Relaxed crystal structures

Cu2AsS3 (Cmc21), relaxed in r2SCAN:
{"group": "Cmc2_1", "cell": {"a": 10.775, "b": 7.253, "c": 6.043}, "sites": [["Cu", "8b", 0.1765, 0.1504, 0], ["As", "4a", 0, 0.3038, 0.4857], ["S", "4a", 0, 0.2601, 0.8506], ["S", "8b", 0.1754, 0.1473, 0.3731]]}

Na2SnS3 (Cmc21), relaxed in r2SCAN:
{"group": "Cmc2_1", "cell": {"a": 13.722, "b": 7.922, "c": 5.98}, "sites": [["Na", "8b", 0.1674, 0.1591, 0], ["Sn", "4a", 0, 0.3298, 0.4509], ["S", "4a", 0, 0.3685, 0.0395], ["S", "8b", 0.1486, 0.1918, 0.5182]]}

Cu2BS3 (Cmc21), relaxed in r2SCAN:
{"group": "Cmc2_1", "cell": {"a": 10.412, "b": 6.106, "c": 5.745}, "sites": [["Cu", "8b", 0.1591, 0.1588, 0], ["B", "4a", 0, 0.3486, 0.4774], ["S", "4a", 0, 0.3637, 0.8327], ["S", "8b", 0.1506, 0.1936, 0.3853]]}
